Relaxed structures: Fd-3m ScNi2(110) on Fm-3m AgCl(110)

2 cells of ScNi2(110) on 3 of AgCl(110), with [001] along [1-1-2]; the film is strained by −1.5% and −1.5% in the plane and +1.3% along its normal. The learned potential PET-MAD placed the film on the substrate, for up to three pairs of terminations. DFT then relaxed up to 6 Å on each side of the interface, with the rest of the substrate held and the rest of the film rigid, and the same atoms of each slab alone.

The interface (36 Ag, 36 Cl, 40 Ni and 20 Sc atoms), relaxed in r2SCAN+rVV10:
132
Lattice="3.8906 5.5021 0 -7.7811 5.5021 0 0 0 48" pbc="T T F"
Cl -5.828 5.523 6.829
Cl -1.937 5.523 6.829
Cl 1.954 5.523 6.829
Ag -1.95 2.767 7.152
Ag 1.941 2.767 7.152
Ag -1.95 8.269 7.152
Ag 0.01 0.016 8.72
Ag -3.881 5.519 8.72
Ag 0.01 5.518 8.72
Cl -3.894 2.769 8.951
Cl -0.003 2.769 8.951
Cl -3.894 8.272 8.951
Cl -5.828 5.508 10.805
Cl -1.937 5.508 10.805
Cl 1.954 5.508 10.805
Ag -1.95 2.75 10.894
Ag 1.94 2.75 10.894
Ag -1.95 8.252 10.894
Ag 0 0 12.794
Cl -3.891 2.751 12.794
Cl 0 2.751 12.794
Ag -3.891 5.502 12.794
Ag 0 5.502 12.794
Cl -3.891 8.253 12.794
Ag -1.945 2.751 14.739
Ag 1.945 2.751 14.739
Cl -5.836 5.502 14.739
Cl -1.945 5.502 14.739
Cl 1.945 5.502 14.739
Ag -1.945 8.253 14.739
Ag 0 0 16.684
Cl -3.891 2.751 16.684
Cl 0 2.751 16.684
Ag -3.891 5.502 16.684
Ag 0 5.502 16.684
Cl -3.891 8.253 16.684
Ag -1.945 2.751 18.629
Ag 1.945 2.751 18.629
Cl -5.836 5.502 18.629
Cl -1.945 5.502 18.629
Cl 1.945 5.502 18.629
Ag -1.945 8.253 18.629
Ag 0 0 20.575
Cl -3.891 2.751 20.575
Cl 0 2.751 20.575
Ag -3.891 5.502 20.575
Ag 0 5.502 20.575
Cl -3.891 8.253 20.575
Ag -1.945 2.751 22.52
Ag 1.945 2.751 22.52
Cl -5.836 5.502 22.52
Cl -1.945 5.502 22.52
Cl 1.945 5.502 22.52
Ag -1.945 8.253 22.52
Cl -3.663 3.051 24.441
Ag -0.476 0.444 24.495
Cl 0.121 3.015 24.457
Ag -0.36 5.776 24.462
Cl -3.859 7.769 24.564
Ag -5.781 4.222 25.003
Ag -3.101 5.486 25.486
Ag 2.255 3.539 26.085
Cl 1.213 5.932 26.421
Cl -7.055 5.513 26.674
Cl -1.559 7.902 27.455
Cl -2.034 4.243 27.587
Cl -4.404 6.837 27.992
Cl 0.843 3.082 28.413
Ag -1.084 1.101 28.505
Ag -4.373 4.383 28.825
Ag -3.929 9.444 28.762
Ag -0.032 6.29 28.851
Sc -2.624 7.07 29.984
Sc -1.766 3.933 30.175
Sc -5.792 6.783 30.182
Sc 1.316 4.268 30.532
Ni 3.641 5.545 30.734
Ni -0.272 8.214 30.705
Ni -2.203 9.653 30.688
Ni 1.667 6.888 30.756
Ni -4.035 4.935 31.453
Ni -0.405 6.041 31.476
Ni -4.208 8.808 31.473
Ni -0.243 2.138 31.653
Ni 1.697 2.762 32.817
Ni -2.215 5.487 32.827
Ni -4.161 6.868 32.775
Sc -1.783 8.162 32.803
Sc -2.695 2.844 32.878
Ni -0.253 4.143 32.858
Sc -6.506 5.537 32.874
Sc 2.178 5.526 32.998
Ni -4.167 4.814 34.016
Ni -0.265 6.214 34.017
Ni -4.142 8.936 34.014
Ni -0.232 2.096 34.072
Sc -1.723 4.148 35.286
Sc 1.19 4.119 35.297
Ni 3.639 5.504 35.275
Sc -5.596 6.883 35.278
Sc -2.69 6.889 35.259
Ni 1.682 6.895 35.278
Ni -0.266 8.262 35.258
Ni -2.205 9.627 35.256
Ni -0.258 2.073 36.473
Ni -4.149 4.824 36.473
Ni -0.264 6.192 36.474
Ni -4.154 8.943 36.474
Sc -2.682 2.769 37.718
Ni 1.685 2.756 37.699
Ni -0.259 4.132 37.696
Sc -6.573 5.521 37.718
Ni -2.206 5.507 37.699
Sc 2.162 5.494 37.717
Ni -4.15 6.883 37.696
Sc -1.728 8.245 37.717
Ni -0.253 2.08 38.884
Ni -4.144 4.831 38.884
Ni -0.267 6.184 38.885
Ni -4.157 8.936 38.885
Ni 3.631 5.507 40.061
Ni 1.686 6.882 40.063
Ni -0.259 8.258 40.061
Ni -2.205 9.633 40.063
Sc -1.776 4.051 40.27
Sc 1.256 4.211 40.268
Sc -5.666 6.802 40.27
Sc -2.635 6.962 40.268
Ni -0.173 2.19 41.185
Ni -4.064 4.941 41.185
Ni -0.347 6.072 41.187
Ni -4.237 8.823 41.187

The strained slab of Fd-3m ScNi2(110) alone (40 Ni and 20 Sc atoms), relaxed in r2SCAN+rVV10:
60
Lattice="3.8906 5.5021 0 -7.7811 5.5021 0 0 0 24" pbc="T T F"
Sc -1.799 4.021 6.629
Sc 1.274 4.24 6.629
Sc -5.69 6.772 6.629
Sc -2.617 6.991 6.629
Ni 3.629 5.506 6.795
Ni 1.683 6.881 6.794
Ni -0.262 8.258 6.795
Ni -2.208 9.632 6.794
Ni -0.204 2.152 7.681
Ni -4.095 4.903 7.681
Ni -0.322 6.11 7.681
Ni -4.213 8.861 7.681
Ni 1.682 2.755 8.982
Ni -0.263 4.131 8.982
Ni -2.209 5.506 8.982
Ni -4.154 6.882 8.982
Sc -2.695 2.756 9.059
Sc -6.585 5.507 9.059
Sc 2.168 5.506 9.059
Sc -1.723 8.257 9.059
Ni -0.258 2.076 10.2
Ni -4.149 4.827 10.2
Ni -0.27 6.186 10.201
Ni -4.161 8.937 10.201
Sc -1.723 4.132 11.444
Sc 1.194 4.131 11.444
Ni 3.627 5.507 11.433
Sc -5.614 6.883 11.444
Sc -2.697 6.882 11.444
Ni 1.681 6.882 11.433
Ni -0.264 8.258 11.433
Ni -2.209 9.633 11.433
Ni -0.262 2.072 12.639
Ni -4.152 4.823 12.639
Ni -0.268 6.191 12.64
Ni -4.158 8.943 12.64
Sc -2.686 2.769 13.884
Ni 1.681 2.755 13.865
Ni -0.263 4.132 13.863
Sc -6.576 5.52 13.884
Ni -2.209 5.506 13.865
Sc 2.159 5.493 13.883
Ni -4.153 6.883 13.863
Sc -1.732 8.245 13.883
Ni -0.257 2.079 15.051
Ni -4.147 4.83 15.051
Ni -0.27 6.184 15.051
Ni -4.161 8.935 15.051
Ni 3.628 5.506 16.227
Ni 1.682 6.881 16.23
Ni -0.263 8.257 16.227
Ni -2.208 9.632 16.23
Sc -1.779 4.051 16.437
Sc 1.252 4.21 16.434
Sc -5.67 6.802 16.437
Sc -2.638 6.961 16.434
Ni -0.177 2.19 17.352
Ni -4.067 4.941 17.352
Ni -0.35 6.071 17.353
Ni -4.241 8.822 17.353

The interface (36 Ag, 36 Cl, 40 Ni and 20 Sc atoms), relaxed in r2SCAN+rVV10:
132
Lattice="3.8906 5.5021 0 -7.7811 5.5021 0 0 0 48" pbc="T T F"
Cl -5.828 5.523 7.011
Cl -1.937 5.523 7.011
Cl 1.954 5.523 7.011
Ag -1.95 2.767 7.334
Ag 1.941 2.767 7.334
Ag -1.95 8.269 7.334
Ag 0.01 0.016 8.902
Ag -3.881 5.519 8.902
Ag 0.01 5.518 8.902
Cl -3.894 2.769 9.133
Cl -0.003 2.769 9.133
Cl -3.894 8.272 9.133
Cl -5.828 5.508 10.986
Cl -1.937 5.508 10.986
Cl 1.954 5.508 10.986
Ag -1.95 2.75 11.076
Ag 1.94 2.75 11.076
Ag -1.95 8.252 11.076
Ag 0 0 12.975
Cl -3.891 2.751 12.975
Cl 0 2.751 12.975
Ag -3.891 5.502 12.975
Ag 0 5.502 12.975
Cl -3.891 8.253 12.975
Ag -1.945 2.751 14.921
Ag 1.945 2.751 14.921
Cl -5.836 5.502 14.921
Cl -1.945 5.502 14.921
Cl 1.945 5.502 14.921
Ag -1.945 8.253 14.921
Ag 0 0 16.866
Cl -3.891 2.751 16.866
Cl 0 2.751 16.866
Ag -3.891 5.502 16.866
Ag 0 5.502 16.866
Cl -3.891 8.253 16.866
Ag -1.945 2.751 18.811
Ag 1.945 2.751 18.811
Cl -5.836 5.502 18.811
Cl -1.945 5.502 18.811
Cl 1.945 5.502 18.811
Ag -1.945 8.253 18.811
Ag 0 0 20.757
Cl -3.891 2.751 20.757
Cl 0 2.751 20.757
Ag -3.891 5.502 20.757
Ag 0 5.502 20.757
Cl -3.891 8.253 20.757
Ag -1.945 2.751 22.702
Ag 1.945 2.751 22.702
Cl -5.836 5.502 22.702
Cl -1.945 5.502 22.702
Cl 1.945 5.502 22.702
Ag -1.945 8.253 22.702
Cl -3.913 8.239 24.481
Cl -3.705 2.714 24.701
Ag -3.964 5.488 24.674
Ag -0.07 5.507 24.721
Ag -0.027 0.029 24.808
Cl 0.015 2.764 24.822
Ag 1.871 4.079 26.108
Ag 1.936 6.798 26.347
Ag -1.939 8.249 26.304
Cl -2.114 5.669 26.586
Cl -5.805 5.305 26.654
Cl -4.453 8.217 27.911
Ag 3.243 5.268 28.434
Cl -1.976 2.736 28.532
Cl 0.456 4.975 28.715
Ag -3.312 5.706 28.903
Cl -1.254 8.028 29.041
Ag -6.159 6.556 29.096
Ni -4.676 8.62 30.129
Ni -0.814 1.718 30.151
Ni -0.926 5.832 30.206
Ni -5.033 4.393 30.266
Sc -3.183 2.602 30.777
Sc 1.435 5.038 31.019
Sc -2.428 7.79 31.29
Ni 1.057 2.356 31.45
Sc -7.273 5.175 31.35
Ni -4.803 6.485 31.364
Ni -0.901 3.773 31.492
Ni -2.885 5.121 31.451
Ni -0.946 1.652 32.528
Ni -4.772 8.596 32.524
Ni -4.826 4.439 32.604
Ni -0.929 5.862 32.574
Sc -2.419 3.651 33.686
Sc 0.555 3.814 33.717
Ni 2.962 5.13 33.768
Sc -6.276 6.517 33.789
Sc -3.34 6.497 33.797
Ni 1.014 6.496 33.756
Ni -0.935 7.878 33.792
Ni -2.872 9.254 33.8
Ni -0.929 1.687 34.98
Ni -4.825 4.425 35.009
Ni -0.917 5.813 34.994
Ni -4.825 8.565 34.976
Sc -3.351 2.386 36.208
Ni 1.018 2.372 36.207
Ni -0.922 3.752 36.207
Sc -7.242 5.137 36.208
Ni -2.873 5.123 36.207
Sc 1.497 5.116 36.208
Ni -4.813 6.503 36.207
Sc -2.393 7.867 36.208
Ni -0.933 1.678 37.424
Ni -4.824 4.429 37.424
Ni -0.919 5.824 37.421
Ni -4.81 8.575 37.421
Sc 0.535 3.747 38.567
Sc -2.38 3.752 38.565
Ni 2.967 5.126 38.646
Sc -6.27 6.503 38.565
Sc -3.356 6.498 38.567
Ni 1.018 6.5 38.648
Ni -0.924 7.877 38.646
Ni -2.872 9.251 38.648
Ni -0.99 1.593 39.949
Ni -4.881 4.344 39.949
Ni -0.862 5.905 39.95
Ni -4.753 8.656 39.95
Ni 1.02 2.369 40.82
Ni -0.922 3.75 40.816
Ni -2.871 5.121 40.82
Ni -4.812 6.501 40.816
Sc -3.272 2.488 41
Sc 1.426 5.009 41.001
Sc -7.162 5.239 41
Sc -2.464 7.76 41.001

The strained slab of Fd-3m ScNi2(110) alone (40 Ni and 20 Sc atoms), relaxed in r2SCAN+rVV10:
60
Lattice="3.8906 5.5021 0 -7.7811 5.5021 0 0 0 24" pbc="T T F"
Ni -1.009 1.544 6.627
Ni -4.899 4.295 6.627
Ni -0.808 5.953 6.626
Ni -4.699 8.704 6.626
Sc -3.286 2.45 7.57
Sc 1.469 5.047 7.569
Sc -7.177 5.201 7.57
Sc -2.422 7.798 7.569
Ni 1.037 2.373 7.747
Ni -0.908 3.749 7.747
Ni -2.854 5.124 7.747
Ni -4.799 6.5 7.747
Ni -0.906 1.689 8.921
Ni -4.797 4.44 8.921
Ni -0.911 5.809 8.92
Ni -4.802 8.56 8.92
Sc -2.382 3.729 10.121
Sc 0.565 3.769 10.12
Ni 2.982 5.124 10.113
Sc -6.272 6.48 10.121
Sc -3.326 6.52 10.12
Ni 1.036 6.5 10.113
Ni -0.909 7.876 10.113
Ni -2.854 9.251 10.113
Ni -0.915 1.677 11.341
Ni -4.806 4.428 11.341
Ni -0.904 5.82 11.34
Ni -4.794 8.571 11.34
Sc -3.333 2.384 12.56
Ni 1.036 2.37 12.559
Ni -0.905 3.75 12.559
Sc -7.224 5.135 12.56
Ni -2.855 5.121 12.559
Sc 1.515 5.114 12.56
Ni -4.795 6.501 12.559
Sc -2.375 7.865 12.56
Ni -0.915 1.676 13.776
Ni -4.806 4.427 13.776
Ni -0.901 5.822 13.773
Ni -4.792 8.573 13.773
Sc 0.553 3.745 14.919
Sc -2.362 3.75 14.917
Sc -6.252 6.502 14.917
Sc -3.338 6.496 14.919
Ni 2.985 5.124 14.998
Ni 1.036 6.498 14.999
Ni -0.906 7.875 14.998
Ni -2.854 9.249 14.999
Ni -0.972 1.591 16.301
Ni -4.863 4.342 16.301
Ni -0.844 5.903 16.302
Ni -4.735 8.655 16.302
Ni 1.038 2.367 17.172
Ni -0.904 3.748 17.168
Ni -2.853 5.119 17.172
Ni -4.795 6.499 17.168
Sc -3.254 2.486 17.352
Sc 1.444 5.007 17.353
Sc -7.144 5.237 17.352
Sc -2.446 7.758 17.353

The interface (36 Ag, 36 Cl, 40 Ni and 20 Sc atoms), relaxed in r2SCAN+rVV10:
132
Lattice="3.8906 5.5021 0 -7.7811 5.5021 0 0 0 48" pbc="T T F"
Cl -5.828 5.523 6.682
Cl -1.937 5.523 6.682
Cl 1.954 5.523 6.682
Ag -1.95 2.767 7.005
Ag 1.941 2.767 7.005
Ag -1.95 8.269 7.005
Ag 0.01 0.016 8.573
Ag -3.881 5.519 8.573
Ag 0.01 5.518 8.573
Cl -3.894 2.769 8.804
Cl -0.003 2.769 8.804
Cl -3.894 8.272 8.804
Ag -1.95 2.75 10.747
Ag 1.94 2.75 10.747
Cl -5.828 5.508 10.657
Cl -1.937 5.508 10.657
Cl 1.954 5.508 10.657
Ag -1.95 8.252 10.747
Ag 0 0 12.646
Cl -3.891 2.751 12.646
Cl 0 2.751 12.646
Ag -3.891 5.502 12.646
Ag 0 5.502 12.646
Cl -3.891 8.253 12.646
Ag -1.945 2.751 14.592
Ag 1.945 2.751 14.592
Cl -5.836 5.502 14.592
Cl -1.945 5.502 14.592
Cl 1.945 5.502 14.592
Ag -1.945 8.253 14.592
Ag 0 0 16.537
Cl -3.891 2.751 16.537
Cl 0 2.751 16.537
Ag -3.891 5.502 16.537
Ag 0 5.502 16.537
Cl -3.891 8.253 16.537
Ag -1.945 2.751 18.482
Ag 1.945 2.751 18.482
Cl -5.836 5.502 18.482
Cl -1.945 5.502 18.482
Cl 1.945 5.502 18.482
Ag -1.945 8.253 18.482
Ag 0 0 20.427
Cl -3.891 2.751 20.427
Cl 0 2.751 20.427
Ag -3.891 5.502 20.427
Ag 0 5.502 20.427
Cl -3.891 8.253 20.427
Ag -1.945 2.751 22.373
Ag 1.945 2.751 22.373
Cl -5.836 5.502 22.373
Cl -1.945 5.502 22.373
Cl 1.945 5.502 22.373
Ag -1.945 8.253 22.373
Ag -0.036 0.123 24.231
Cl 0.062 2.965 24.257
Cl -3.944 8.146 24.341
Cl -0.021 8.081 24.302
Ag -3.663 5.399 24.434
Ag -0.217 5.534 24.657
Ag 2.09 3.841 25.843
Ag -1.95 3.532 25.995
Cl -5.828 5.395 25.998
Ag -2.113 8.145 26.166
Cl 2.335 6.371 26.433
Cl -2.435 5.664 27.282
Cl 0.39 3.816 27.902
Cl -0.27 8.091 28
Ag 0.443 0.733 28.29
Cl -4.064 8.659 28.366
Ag -4.865 5.165 28.546
Ag 1.732 6.707 29.096
Ni 1.726 2.633 29.468
Ni -2.252 5.382 29.483
Sc 0.147 4.476 30.41
Sc -3.763 7.21 30.52
Sc -0.734 7.494 30.466
Sc -4.505 10.117 30.568
Ni -0.209 1.829 30.725
Ni -6.059 5.964 30.712
Ni -2.161 3.256 30.848
Ni -4.102 4.601 30.919
Ni 1.655 6.565 31.707
Ni -2.105 5.364 31.825
Ni -2.229 9.361 31.786
Ni 1.718 2.544 31.852
Sc -0.679 3.267 33.047
Ni 1.721 4.596 33.036
Ni -0.22 5.992 33.043
Ni -2.168 7.358 33.047
Ni -4.127 8.718 33.04
Sc 0.226 0.465 33.062
Sc -3.632 3.177 33.078
Sc -4.588 5.991 33.105
Ni 1.733 6.667 34.228
Ni 1.72 2.547 34.272
Ni -2.165 5.288 34.26
Ni -2.187 9.41 34.265
Ni -0.228 1.846 35.492
Ni -2.168 3.225 35.491
Ni -4.118 4.597 35.492
Sc 0.252 4.59 35.492
Sc 3.184 4.61 35.492
Ni -6.059 5.976 35.491
Sc -3.639 7.341 35.492
Sc -0.706 7.361 35.492
Ni 1.73 2.554 36.668
Ni -2.16 5.305 36.668
Ni 1.72 6.667 36.725
Ni -2.171 9.418 36.725
Sc 0.248 0.454 37.91
Sc -3.643 3.205 37.91
Sc -0.706 3.23 37.886
Ni 1.722 4.604 37.926
Sc -4.597 5.981 37.886
Ni -0.224 5.978 37.928
Ni -2.169 7.355 37.926
Ni -4.114 8.729 37.928
Ni 1.723 2.542 39.063
Ni -2.168 5.293 39.063
Ni 1.66 6.578 39.247
Ni -2.23 9.329 39.247
Ni -0.229 1.851 40.189
Ni -2.163 3.221 40.186
Ni -4.12 4.602 40.189
Ni -6.054 5.972 40.186
Sc 0.182 4.485 40.428
Sc 3.237 4.677 40.404
Sc -3.709 7.236 40.428
Sc -0.654 7.429 40.404
Ni 1.81 2.656 41.338
Ni -2.08 5.407 41.338

The strained slab of Fd-3m ScNi2(110) alone (40 Ni and 20 Sc atoms), relaxed in r2SCAN+rVV10:
60
Lattice="3.8906 5.5021 0 -7.7811 5.5021 0 0 0 25.6" pbc="T T F"
Ni 1.81 2.667 6.932
Ni -2.08 5.418 6.932
Sc 0.184 4.494 7.879
Sc 3.233 4.679 7.862
Sc -3.707 7.245 7.878
Sc -0.657 7.43 7.863
Ni -0.23 1.856 8.094
Ni -2.166 3.226 8.095
Ni -4.12 4.607 8.094
Ni -6.056 5.977 8.095
Ni 1.663 6.587 9.04
Ni -2.228 9.338 9.039
Ni 1.719 2.54 9.2
Ni -2.172 5.291 9.2
Sc 0.24 0.448 10.376
Sc -3.65 3.2 10.376
Sc -0.709 3.233 10.415
Ni 1.717 4.603 10.353
Sc -4.599 5.985 10.414
Ni -0.227 5.977 10.352
Ni -2.174 7.354 10.352
Ni -4.118 8.728 10.352
Ni 1.725 2.55 11.591
Ni -2.166 5.301 11.591
Ni 1.715 6.663 11.565
Ni -2.176 9.414 11.565
Ni -0.229 1.848 12.809
Ni -2.17 3.227 12.809
Ni -4.12 4.599 12.809
Sc 0.25 4.592 12.81
Sc 3.183 4.612 12.81
Ni -6.06 5.978 12.809
Sc -3.64 7.343 12.81
Sc -0.708 7.363 12.81
Ni 1.729 2.556 13.986
Ni -2.162 5.307 13.986
Ni 1.719 6.669 14.043
Ni -2.172 9.42 14.043
Sc 0.247 0.456 15.227
Sc -3.644 3.207 15.227
Sc -0.708 3.232 15.203
Ni 1.721 4.606 15.244
Sc -4.598 5.983 15.203
Ni -0.225 5.98 15.246
Ni -2.17 7.357 15.244
Ni -4.116 8.731 15.246
Ni 1.721 2.544 16.38
Ni -2.169 5.295 16.38
Ni 1.659 6.58 16.565
Ni -2.232 9.331 16.565
Ni -0.231 1.853 17.507
Ni -2.165 3.223 17.504
Ni -4.121 4.604 17.507
Ni -6.055 5.974 17.504
Sc 0.18 4.487 17.746
Sc 3.235 4.679 17.722
Sc -3.71 7.238 17.746
Sc -0.655 7.431 17.722
Ni 1.809 2.658 18.655
Ni -2.082 5.41 18.655
